Relaxed structures from a DFT study of an O vacancy in amorphous InGaZnO4 of low density (5.24 g/cm³)

They can include metastable forms and reference structures, such as a clean host or a free molecule. Learned potentials proposed many of the starting structures, and made any amorphous part.

A periodic cell (Ga24In24O95Zn24, charge +2), relaxed in HSE06:
167
Lattice="13.4297 0 0 0 13.4297 0 0 0 13.4297" pbc="T T T"
Zn 4.303 5.941 0.081
O 6.838 1.943 0.241
In 7.805 5.107 0.244
O 3.868 2.122 0.307
O 9.169 9.628 0.301
O 5.626 10.021 0.441
O 12.136 2.402 0.711
O 11.316 7.45 0.693
Ga 10.398 10.872 0.98
O 9.721 1.289 1.142
O 1.587 3.016 1.324
O 1.853 0.008 1.428
O 3.322 5.189 1.511
O 4.931 12.833 1.504
O 12.487 13.229 1.483
In 9.53 8.002 1.571
O 8.304 6.431 1.678
O 11.848 10.042 1.823
Ga 4.846 10.937 1.772
In 12.922 8.193 1.862
In 0.35 1.39 1.962
Ga 3.36 3.342 1.977
O 7.991 3.719 2.005
Ga 6.685 2.466 2.102
In 10.797 2.731 2.34
O 3.193 10.477 2.281
O 9.632 11.708 2.413
Zn 12.686 11.689 2.526
Zn 9.042 0.067 2.555
O 1.353 7.824 2.641
Zn 2.268 12.117 2.723
O 5.01 2.778 2.81
O 7.273 0.911 2.909
O 10.653 4.623 3.132
Zn 8.749 5.134 3.115
In 2.231 5.985 3.151
O 6.017 11.142 3.2
O 8.982 8.643 3.449
In 5.506 13.219 3.448
Zn 2.102 9.395 3.471
O 12.48 2.2 3.555
O 0.328 4.958 3.631
O 11.913 7.357 3.631
O 0.748 10.961 3.634
O 2.793 3.931 3.767
O 1.557 1.549 3.872
Ga 12.03 5.536 3.929
Zn 9.726 10.448 3.878
O 9.867 1.355 3.954
Ga 1.038 3.302 4.216
O 12.004 12.649 4.266
O 3.462 12.755 4.266
Ga 11.578 0.937 4.618
O 6.273 8.416 4.58
Ga 6.63 10.207 4.628
Zn 4.472 3.311 4.708
Ga 7.977 7.655 4.683
O 8.025 5.807 4.762
O 3.326 6.67 4.786
Zn 8.084 1.26 4.901
O 6.45 0.028 5.234
Ga 2.616 0.76 5.158
O 11.212 9.981 5.234
O 8.276 10.964 5.177
O 2.951 9.49 5.32
In 12.928 11.253 5.344
Zn 4.514 8.155 5.387
Zn 3.803 11.269 5.524
O 4.116 1.659 5.739
O 6.821 2.575 5.731
In 11.9 7.998 5.694
O 11.865 5.762 5.873
O 0.824 3.536 6.025
O 5.687 10.931 6.05
In 7.596 4.376 6.242
O 4.68 4.451 6.29
O 0.442 7.927 6.27
O 8.699 8.282 6.255
O 11.734 1.234 6.442
Ga 3.518 5.88 6.428
Ga 7.281 12.151 6.382
O 8.659 0.191 6.645
O 1.454 0.508 6.554
Ga 5.721 1.176 6.591
Ga 1.646 9.271 6.688
O 9.447 3.582 6.761
In 0.253 5.417 6.881
In 9.775 10.123 6.873
O 0.669 10.889 6.938
Zn 9.831 1.761 7.104
In 0.097 2.042 7.233
O 4.6 7.224 7.221
Zn 10.866 4.649 7.386
O 3.349 11.757 7.36
O 2.116 5.737 7.6
O 10.943 8.461 7.611
O 6.137 13.008 7.697
O 7.273 5.761 7.752
In 8.855 7.123 7.909
O 8.08 10.994 7.868
O 10.781 11.702 7.869
Zn 4.638 3.496 7.952
O 12.632 3.889 8.136
Ga 4.972 11.642 8.148
In 1.573 12.481 8.094
Zn 11.812 13.253 8.08
O 5.448 1.889 8.333
O 2.316 8.906 8.335
Ga 5.653 6.29 8.43
In 9.034 12.737 8.589
O 0.034 0.542 8.787
O 10.303 5.921 8.783
O 5.522 10.046 8.849
O 10.324 0.95 8.857
Zn 1.534 7.215 8.865
O 13.159 6.542 9.013
O 4.719 4.886 9.183
In 11.395 7.645 9.454
In 4.027 8.732 9.476
Ga 5.838 0.624 9.644
O 8.525 8.284 9.574
In 7.414 10.024 9.684
O 4.689 12.573 9.805
O 7.59 0.053 9.945
In 12.62 4.79 10.048
O 5.601 7.319 9.957
O 1.771 12.365 10.188
Zn 10.623 1.704 10.535
Zn 3.687 5.676 10.54
O 2.628 7.249 10.492
O 8.984 11.291 10.606
Zn 0.556 0.454 10.786
O 10.973 3.627 10.817
Zn 7.369 7.39 10.949
Ga 3.394 11.908 10.947
O 11.487 8.86 11.153
O 3.747 10.052 11.208
O 5.564 1.403 11.344
O 11.451 6.162 11.385
Ga 9.917 4.998 11.515
Zn 10.466 10.416 11.505
Ga 8.375 12.842 11.486
O 12.216 1.046 11.555
O 0.286 4.065 11.614
O 6.699 9.206 11.634
O 8.445 6.049 11.805
O 9.385 0.913 11.958
O 3.48 4.424 11.98
O 1.639 1.376 12.137
Zn 12.348 2.94 12.346
Zn 2.056 7.809 12.307
In 5.14 3.115 12.351
Ga 12.058 7.598 12.442
Ga 4.921 9.195 12.401
O 3.764 12.738 12.54
In 1.865 3.372 12.72
O 7.293 12.284 12.819
O 9.22 3.774 12.86
O 3.931 7.715 12.892
O 10.731 11.796 12.867
In 5.668 0.105 13.106
O 5.877 4.852 13.132
O 0.334 7.87 13.075
Zn 7.44 10.327 13.19
In 11.338 0.346 13.331
Ga 8.67 2.065 13.257
Ga 2.735 0.575 13.396

A periodic cell (Ga24In24O95Zn24, charge +2), relaxed in r2SCAN:
167
Lattice="13.4297 0 0 0 13.4297 0 0 0 13.4297" pbc="T T T"
In 7.792 5.123 0.133
Zn 4.217 5.8 0.288
O 8.79 9.632 0.282
O 5.279 10.067 0.307
O 6.9 1.847 0.403
O 4.011 2.104 0.361
O 12.08 2.653 0.591
O 11.379 8.191 0.78
O 9.775 1.323 0.884
Ga 9.485 11.196 1.098
O 1.809 0.179 1.406
O 1.595 3.062 1.39
O 8.472 6.424 1.541
O 12.268 13.207 1.461
In 0.167 1.448 1.554
In 9.547 8.137 1.651
In 13.279 8.304 1.705
Ga 4.69 10.954 1.73
O 5.045 12.845 1.687
O 8.318 3.695 1.928
O 3.492 4.974 1.899
Ga 3.484 3.071 2.037
Ga 6.837 2.583 2.139
In 10.544 2.922 2.062
O 10.683 10.561 2.331
O 3.009 10.795 2.308
O 8.473 12.133 2.291
Zn 9.324 0.35 2.511
O 1.761 7.878 2.453
Zn 2.713 12.657 2.693
Zn 12.313 11.662 2.764
O 5.217 2.971 2.919
O 10.817 4.751 2.909
O 6.088 10.708 2.913
Zn 8.879 5.235 3.035
O 0.015 9.991 3.015
O 7.57 1.184 3.086
In 6.573 12.756 3.133
In 2.371 6.106 3.195
O 12.212 7.366 3.306
O 0.583 4.97 3.436
Zn 2.014 9.583 3.375
O 13.05 2.079 3.525
O 8.858 8.446 3.554
Ga 12.237 5.588 3.707
O 10.207 1.554 3.776
O 2.651 2.366 3.787
Zn 9.624 10.278 3.919
Ga 1.005 3.236 4.013
Ga 6.506 9.79 4.393
O 6.17 8.017 4.492
O 12.122 12.723 4.515
O 3.184 12.803 4.48
Ga 11.839 1.101 4.592
O 8.023 5.56 4.701
Ga 7.915 7.388 4.764
In 12.657 8.781 4.771
Zn 8.299 1.26 4.934
Zn 5.105 3.091 4.883
O 3.411 6.346 4.948
O 8.067 10.595 5.116
Ga 2.925 1.023 5.229
O 2.92 9.376 5.181
O 6.755 13.139 5.165
O 10.993 9.909 5.309
Zn 4.417 8.066 5.368
O 12.034 5.468 5.519
Zn 3.603 11.254 5.532
O 6.934 2.571 5.603
O 5.432 10.541 5.741
O 1.091 3.618 5.804
O 0.577 7.557 5.929
O 0.313 10.222 5.927
O 4.485 1.585 5.952
O 11.766 1.955 6.252
Ga 6.857 11.62 6.307
In 12.163 11.563 6.29
In 7.61 4.34 6.36
O 8.489 7.895 6.416
O 1.589 0.826 6.485
Zn 11.235 4.084 6.474
In 0.486 5.525 6.479
Ga 1.6 9.045 6.501
Ga 6.143 1.009 6.642
O 4.976 4.319 6.607
Ga 3.744 5.696 6.642
O 8.504 0.734 6.807
In 9.445 9.776 6.818
O 9.497 3.766 7.061
In 0.268 2.295 7.211
O 4.711 7.253 7.198
Zn 9.946 1.916 7.343
O 10.388 11.591 7.386
O 3.083 11.678 7.417
O 5.944 12.74 7.532
O 2.227 5.605 7.684
O 7.844 10.881 7.812
O 12.78 4.141 7.866
O 7.312 5.604 7.964
O 13.07 12.179 8.038
O 10.434 8.456 8.118
In 9.049 6.835 8.15
O 2.105 8.745 8.212
In 1.56 12.891 8.165
Zn 5.084 3.446 8.349
Ga 6.107 6.966 8.331
Ga 4.658 11.695 8.313
In 8.941 12.742 8.289
O 6.023 1.789 8.393
O 5.227 10.016 8.816
O 10.408 0.814 8.901
Zn 1.485 6.997 8.861
O 0.351 1.244 9
Zn 12.138 0.005 9.079
O 7.514 7.991 9.144
O 13.138 6.643 9.412
In 3.742 8.709 9.492
O 10.331 6.017 9.634
In 11.55 7.863 9.628
In 7.152 10.02 9.656
Ga 6.005 0.586 9.798
In 12.461 4.707 9.813
O 4.674 12.645 9.909
O 7.611 13.06 9.9
O 5.17 7.015 9.954
O 4.624 4.011 10.062
O 1.822 12.635 10.274
Zn 3.77 5.647 10.531
O 2.535 7.164 10.487
Zn 10.57 1.744 10.584
O 10.913 3.612 10.751
O 8.757 10.796 10.784
Zn 0.656 0.721 10.883
Zn 6.906 7.259 11.005
Ga 3.337 11.983 11.06
O 12.109 0.522 11.243
Ga 9.722 5.12 11.247
O 3.498 10.083 11.2
O 5.719 1.42 11.427
O 11.315 8.66 11.477
Ga 8.463 12.538 11.525
O 0.1 4.29 11.572
O 6.325 9.068 11.558
O 8.22 6.136 11.718
O 9.27 0.826 11.784
In 4.944 3.271 12.033
Zn 10.012 9.953 12.007
O 3.24 4.707 12.29
Zn 1.946 7.391 12.305
O 1.476 1.594 12.353
O 11.135 5.727 12.39
Ga 4.571 9.097 12.39
O 8.976 3.715 12.534
Zn 11.921 3.913 12.614
O 3.727 12.829 12.649
Ga 11.911 7.352 12.68
In 1.573 3.646 12.81
O 7.142 12.22 12.761
O 10.098 11.852 12.895
Ga 8.559 2.003 13.039
O 3.767 7.567 12.988
Zn 7.067 10.265 13.015
In 11.25 0.199 13.115
In 5.661 0.205 13.21
O 5.813 4.758 13.232
O 0.284 7.486 13.155
Ga 2.738 0.761 13.386

A periodic cell (Ga24In24O95Zn24, charge +2), relaxed in HSE06:
167
Lattice="13.4297 0 0 0 13.4297 0 0 0 13.4297" pbc="T T T"
In 7.77 5.092 0.093
Zn 4.214 5.795 0.287
O 8.783 9.639 0.283
O 5.303 10.05 0.324
O 6.942 1.815 0.417
O 4.036 2.103 0.361
O 12.132 2.76 0.66
O 11.339 8.139 0.837
O 9.844 1.351 0.86
Ga 9.494 11.184 1.109
O 1.804 0.2 1.394
O 1.627 3.048 1.359
O 12.303 13.225 1.444
O 8.403 6.397 1.505
In 0.173 1.477 1.571
In 9.461 8.1 1.592
In 13.258 8.304 1.726
Ga 4.722 10.963 1.732
O 5.087 12.839 1.684
O 8.33 3.678 1.907
O 3.496 4.976 1.908
Ga 3.5 3.076 2.033
Ga 6.846 2.576 2.137
In 10.568 2.943 2.073
O 8.461 12.19 2.206
O 3.038 10.784 2.291
O 1.75 7.858 2.438
O 10.683 10.611 2.364
Zn 9.331 0.389 2.479
Zn 2.67 12.625 2.673
Zn 12.323 11.676 2.772
O 5.232 2.979 2.912
O 10.809 4.766 2.928
O 6.107 10.71 2.924
Zn 8.857 5.227 3.008
O 0.024 9.983 3.014
O 7.583 1.193 3.1
In 6.611 12.75 3.12
In 2.353 6.094 3.179
O 12.273 7.357 3.345
Zn 2.039 9.56 3.346
O 0.585 4.948 3.438
O 8.877 8.4 3.522
O 13.095 2.058 3.552
Ga 12.243 5.581 3.722
O 10.245 1.56 3.758
O 2.661 2.376 3.798
Zn 9.668 10.188 3.942
Ga 1.022 3.236 4.05
Ga 6.514 9.789 4.401
O 6.201 8.017 4.519
O 12.143 12.723 4.533
O 3.107 12.781 4.472
Ga 11.857 1.098 4.595
O 8.027 5.554 4.694
Ga 7.944 7.381 4.772
In 12.693 8.779 4.784
Zn 8.275 1.257 4.945
Zn 5.098 3.095 4.89
O 3.376 6.336 4.932
O 8.085 10.562 5.12
Ga 2.925 1.004 5.22
O 2.922 9.362 5.175
O 6.79 13.123 5.151
Zn 4.416 8.03 5.346
O 11.023 9.87 5.349
O 12.048 5.452 5.531
Zn 3.598 11.25 5.531
O 6.929 2.589 5.632
O 5.44 10.552 5.731
O 1.089 3.632 5.832
O 4.509 1.534 5.897
O 0.328 10.223 5.931
O 0.565 7.563 5.982
O 11.793 1.944 6.258
Ga 6.87 11.613 6.297
In 12.176 11.554 6.288
In 7.675 4.333 6.351
O 8.61 7.875 6.39
O 1.628 0.847 6.521
Zn 11.268 4.055 6.483
In 0.47 5.529 6.51
Ga 1.614 9.047 6.508
Ga 6.138 1.002 6.646
O 4.871 4.284 6.606
Ga 3.691 5.685 6.628
O 8.508 0.742 6.814
In 9.465 9.788 6.839
O 9.523 3.745 7.059
In 0.288 2.292 7.224
O 4.693 7.218 7.168
Zn 9.966 1.9 7.353
O 10.387 11.618 7.353
O 3.095 11.695 7.418
O 5.953 12.73 7.512
O 2.194 5.636 7.7
O 7.853 10.885 7.813
O 12.794 4.119 7.894
O 7.302 5.614 7.915
O 13.083 12.172 8.025
In 9.009 6.874 8.178
O 2.122 8.771 8.221
In 1.565 12.882 8.164
Zn 5.008 3.419 8.336
Ga 6.056 6.924 8.32
O 10.3 8.562 8.304
Ga 4.666 11.707 8.311
In 8.941 12.748 8.274
O 5.976 1.779 8.387
O 5.214 10.03 8.839
O 10.415 0.8 8.915
Zn 1.458 7.044 8.877
O 0.349 1.23 8.997
Zn 12.147 -0.001 9.063
O 7.442 7.978 9.119
O 13.098 6.638 9.377
In 3.73 8.729 9.522
O 10.295 6.017 9.613
In 7.146 9.999 9.636
In 11.518 7.836 9.657
Ga 5.992 0.605 9.804
In 12.478 4.697 9.826
O 5.128 7.002 9.94
O 4.675 12.656 9.905
O 7.615 13.111 9.868
O 4.559 4.001 10.051
O 1.831 12.619 10.265
Zn 3.719 5.65 10.532
O 2.506 7.198 10.505
Zn 10.587 1.735 10.6
O 10.925 3.62 10.752
O 8.711 10.813 10.788
Zn 0.671 0.708 10.881
Zn 6.871 7.246 10.993
Ga 3.347 11.994 11.066
Ga 9.718 5.12 11.231
O 3.507 10.093 11.222
O 12.124 0.524 11.275
O 5.714 1.438 11.431
O 11.307 8.67 11.49
O 6.313 9.057 11.549
Ga 8.416 12.565 11.488
O 0.102 4.313 11.584
O 8.196 6.113 11.689
O 9.277 0.804 11.794
In 4.91 3.277 12.005
Zn 10.018 9.994 11.979
O 1.542 1.616 12.297
O 3.225 4.708 12.293
Zn 1.932 7.45 12.329
O 11.127 5.758 12.36
Ga 4.576 9.101 12.411
O 8.968 3.707 12.51
Zn 11.92 3.955 12.632
O 3.734 12.848 12.647
Ga 11.887 7.38 12.707
O 7.11 12.233 12.716
In 1.569 3.641 12.798
O 10.13 11.82 12.911
Ga 8.589 1.998 13.046
O 3.76 7.578 12.999
Zn 7.069 10.281 12.982
In 11.264 0.142 13.114
In 5.662 0.225 13.213
O 5.8 4.746 13.194
O 0.255 7.546 13.17
Ga 2.746 0.782 13.386

A periodic cell (Ga24In24O95Zn24, charge +2), relaxed in r2SCAN:
167
Lattice="13.4297 0 0 0 13.4297 0 0 0 13.4297" pbc="T T T"
In 7.739 5.168 0.153
O 4.016 2.119 0.349
Zn 4.174 5.798 0.269
O 8.792 9.663 0.289
O 5.301 10.025 0.307
O 6.914 1.79 0.436
O 12.214 2.608 0.496
O 11.373 8.243 0.768
O 9.855 1.469 0.942
Ga 9.457 11.241 1.102
O 1.893 0.139 1.388
O 1.585 3.067 1.38
O 12.296 13.209 1.447
In 0.262 1.378 1.49
O 8.517 6.441 1.549
In 9.546 8.167 1.661
In 13.267 8.321 1.697
Ga 4.733 10.904 1.738
O 5.027 12.818 1.689
O 8.078 3.792 1.865
O 3.469 4.978 1.895
Ga 3.437 3.071 2.025
Ga 6.737 2.598 2.143
In 10.945 2.822 2.185
O 8.433 12.235 2.227
O 10.652 10.617 2.346
O 3.054 10.765 2.325
Zn 9.242 0.47 2.481
O 1.734 7.883 2.459
Zn 2.85 12.654 2.667
Zn 12.31 11.673 2.765
O 10.829 4.718 2.882
O 6.136 10.709 2.917
O 5.113 2.923 2.955
Zn 8.877 5.153 2.986
O 0.007 10.002 3.013
O 7.51 1.235 3.128
In 6.554 12.775 3.14
In 2.349 6.11 3.19
O 12.161 7.396 3.291
O 12.902 2.131 3.414
O 0.537 4.986 3.398
Zn 2.008 9.589 3.375
O 8.832 8.487 3.559
Ga 12.202 5.625 3.701
O 10.201 1.543 3.807
O 2.522 2.306 3.752
Zn 9.63 10.296 3.939
Ga 0.921 3.244 3.966
Ga 6.542 9.784 4.401
O 6.179 8.012 4.488
O 12.159 12.707 4.538
O 3.203 12.799 4.484
Ga 11.813 1.06 4.619
O 8.065 5.537 4.687
Ga 7.926 7.364 4.742
In 12.649 8.794 4.765
Zn 5.06 3.115 4.91
O 3.404 6.352 4.932
Zn 8.241 1.243 4.967
O 8.078 10.636 5.128
Ga 2.844 1.015 5.197
O 2.921 9.376 5.179
O 6.678 13.161 5.183
O 10.989 9.916 5.32
Zn 4.424 8.069 5.353
O 11.997 5.488 5.51
Zn 3.613 11.248 5.533
O 6.873 2.544 5.661
O 5.445 10.535 5.737
O 1.017 3.616 5.758
O 0.576 7.551 5.891
O 0.31 10.216 5.936
O 4.37 1.621 5.965
O 11.783 1.959 6.243
In 7.619 4.321 6.345
In 12.163 11.549 6.327
Ga 6.853 11.634 6.315
O 8.469 7.889 6.403
O 1.517 0.798 6.453
Zn 11.22 4.085 6.457
In 0.453 5.529 6.469
Ga 1.599 9.033 6.49
Ga 5.994 0.997 6.63
O 4.937 4.33 6.599
Ga 3.716 5.712 6.632
O 8.654 0.646 6.736
In 9.433 9.763 6.826
O 9.493 3.74 7.059
In 0.262 2.301 7.218
O 4.692 7.259 7.191
Zn 9.983 1.893 7.332
O 3.083 11.687 7.416
O 10.416 11.525 7.467
O 5.929 12.741 7.543
O 2.194 5.603 7.665
O 7.836 10.891 7.82
O 12.757 4.143 7.854
O 7.296 5.593 7.94
In 9.037 6.817 8.135
O 10.439 8.413 8.081
O 13.07 12.18 8.069
O 2.094 8.734 8.202
In 1.557 12.896 8.163
Zn 5.057 3.448 8.333
Ga 6.097 6.961 8.313
Ga 4.654 11.678 8.319
In 8.97 12.729 8.299
O 5.974 1.777 8.379
O 5.223 9.997 8.804
O 10.418 0.817 8.922
Zn 1.458 6.994 8.857
O 0.374 1.251 9.004
Zn 12.146 0 9.128
O 7.505 7.982 9.127
O 13.106 6.647 9.383
In 3.734 8.696 9.478
O 10.306 6.011 9.643
In 11.519 7.866 9.633
In 7.15 10.01 9.656
Ga 6.011 0.587 9.798
In 12.414 4.718 9.796
O 5.157 7.002 9.939
O 4.707 12.617 9.92
O 7.654 13.126 9.908
O 4.589 4.007 10.042
O 1.843 12.645 10.273
Zn 3.744 5.642 10.523
O 2.517 7.161 10.475
Zn 10.537 1.75 10.599
O 10.891 3.616 10.765
O 8.752 10.813 10.783
Zn 0.661 0.718 10.887
Zn 6.882 7.247 10.992
Ga 3.351 11.971 11.051
O 12.112 0.52 11.236
O 3.492 10.073 11.191
Ga 9.69 5.135 11.274
O 5.7 1.423 11.422
O 0.096 4.29 11.526
O 11.3 8.673 11.473
O 6.313 9.066 11.536
Ga 8.477 12.567 11.537
O 8.225 6.205 11.751
O 9.286 0.857 11.872
In 4.926 3.277 12.01
Zn 10.008 9.977 12.017
O 3.2 4.699 12.274
Zn 1.923 7.394 12.29
O 1.458 1.565 12.389
O 11.135 5.734 12.389
Ga 4.563 9.09 12.381
O 8.902 3.763 12.497
Zn 11.918 3.919 12.581
O 3.76 12.813 12.634
Ga 11.891 7.367 12.683
O 7.138 12.201 12.736
In 1.537 3.634 12.789
O 10.096 11.882 12.898
O 3.738 7.572 12.978
Zn 7.075 10.251 12.985
In 11.245 0.239 13.118
Ga 8.584 2.082 13.123
In 5.686 0.19 13.199
O 5.772 4.806 13.159
O 0.267 7.491 13.151
Ga 2.786 0.752 13.356

A periodic cell (Ga24In24O95Zn24, charge +2), relaxed in HSE06:
167
Lattice="13.4297 0 0 0 13.4297 0 0 0 13.4297" pbc="T T T"
In 7.71 5.14 0.115
O 4.043 2.12 0.343
Zn 4.166 5.795 0.263
O 8.79 9.677 0.289
O 5.331 10.007 0.32
O 6.955 1.752 0.453
O 12.288 2.699 0.542
O 11.339 8.189 0.827
O 9.923 1.507 0.921
Ga 9.467 11.241 1.11
O 1.906 0.156 1.379
O 1.625 3.051 1.356
O 12.333 13.228 1.423
In 0.284 1.394 1.5
O 8.467 6.419 1.505
In 9.466 8.141 1.603
In 13.252 8.319 1.717
Ga 4.776 10.903 1.742
O 5.065 12.808 1.692
O 8.04 3.796 1.833
O 3.476 4.983 1.901
Ga 3.453 3.079 2.016
Ga 6.73 2.587 2.139
O 8.43 12.298 2.147
In 11.011 2.828 2.201
O 3.096 10.748 2.314
Zn 9.245 0.524 2.449
O 1.726 7.864 2.448
O 10.653 10.671 2.372
Zn 2.846 12.627 2.647
Zn 12.325 11.685 2.769
O 10.834 4.716 2.89
Zn 8.865 5.14 2.948
O 6.174 10.705 2.923
O 5.114 2.922 2.95
O 0.017 9.993 3.011
O 7.52 1.248 3.14
In 6.597 12.768 3.126
In 2.335 6.098 3.175
O 12.226 7.383 3.33
Zn 2.034 9.57 3.349
O 12.934 2.121 3.429
O 0.544 4.962 3.403
O 8.849 8.452 3.525
Ga 12.211 5.614 3.713
O 10.241 1.548 3.789
O 2.525 2.308 3.773
Ga 0.936 3.24 4.006
Zn 9.675 10.217 3.957
Ga 6.554 9.779 4.408
O 6.217 8.008 4.524
O 3.128 12.772 4.478
Ga 11.83 1.055 4.621
O 12.186 12.708 4.551
O 8.083 5.53 4.671
Ga 7.965 7.355 4.748
In 12.687 8.792 4.777
Zn 5.045 3.11 4.921
O 3.37 6.341 4.917
Zn 8.217 1.247 4.979
O 8.098 10.603 5.136
Ga 2.845 0.992 5.197
O 2.924 9.359 5.177
O 6.713 13.144 5.166
Zn 4.426 8.033 5.334
O 11.023 9.879 5.355
O 12.009 5.468 5.518
Zn 3.609 11.24 5.536
O 6.866 2.571 5.682
O 5.454 10.543 5.723
O 1.008 3.625 5.79
O 4.399 1.564 5.922
O 0.328 10.22 5.937
O 0.559 7.558 5.951
O 11.803 1.941 6.25
In 7.685 4.318 6.329
In 12.181 11.544 6.323
Ga 6.865 11.626 6.303
O 8.612 7.867 6.372
O 1.551 0.814 6.492
Zn 11.249 4.055 6.465
In 0.432 5.53 6.502
Ga 1.611 9.035 6.498
Ga 6.009 0.992 6.638
O 4.823 4.293 6.602
Ga 3.659 5.702 6.621
O 8.616 0.675 6.762
In 9.454 9.783 6.842
O 9.517 3.719 7.055
In 0.275 2.293 7.234
O 4.669 7.224 7.164
Zn 9.995 1.875 7.343
O 10.405 11.579 7.403
O 3.094 11.702 7.421
O 5.939 12.73 7.522
O 2.157 5.634 7.682
O 7.844 10.894 7.822
O 12.764 4.12 7.88
O 7.287 5.608 7.884
O 13.078 12.164 8.065
In 8.994 6.864 8.167
O 2.11 8.764 8.213
In 1.556 12.881 8.167
Zn 4.974 3.413 8.321
Ga 6.042 6.916 8.303
O 10.278 8.549 8.303
Ga 4.662 11.692 8.318
In 8.959 12.74 8.286
O 5.933 1.767 8.38
O 5.209 10.013 8.829
O 10.421 0.8 8.933
Zn 1.43 7.044 8.87
O 0.369 1.232 9.003
O 7.423 7.969 9.101
Zn 12.151 13.416 9.124
O 13.062 6.646 9.338
In 3.723 8.714 9.507
O 10.273 6.011 9.622
In 7.145 9.99 9.636
In 11.49 7.842 9.668
Ga 6.002 0.605 9.809
In 12.423 4.713 9.805
O 5.109 6.985 9.924
O 4.706 12.633 9.914
O 7.658 13.168 9.889
O 4.512 3.992 10.031
O 1.85 12.629 10.268
Zn 3.686 5.641 10.523
O 2.485 7.194 10.491
Zn 10.547 1.743 10.608
O 10.897 3.624 10.764
O 8.706 10.825 10.791
Zn 0.673 0.705 10.887
Zn 6.842 7.232 10.979
Ga 3.361 11.981 11.056
O 3.501 10.083 11.212
O 12.121 0.52 11.259
Ga 9.683 5.136 11.26
O 5.699 1.442 11.429
O 0.095 4.311 11.531
O 11.3 8.685 11.493
O 6.3 9.054 11.525
Ga 8.443 12.589 11.513
O 8.194 6.176 11.718
O 9.293 0.841 11.885
In 4.888 3.283 11.982
Zn 10.016 10.016 11.99
O 1.506 1.582 12.35
O 3.174 4.698 12.279
Zn 1.909 7.451 12.313
O 11.13 5.763 12.356
Ga 4.569 9.094 12.4
O 8.9 3.757 12.482
Zn 11.912 3.952 12.588
O 3.772 12.833 12.63
Ga 11.871 7.391 12.712
O 7.11 12.213 12.699
In 1.522 3.629 12.782
Zn 7.08 10.264 12.947
O 10.118 11.863 12.907
O 3.731 7.585 12.988
In 11.254 0.197 13.115
Ga 8.609 2.083 13.131
O 5.753 4.805 13.107
In 5.69 0.205 13.203
O 0.243 7.543 13.168
Ga 2.799 0.771 13.353
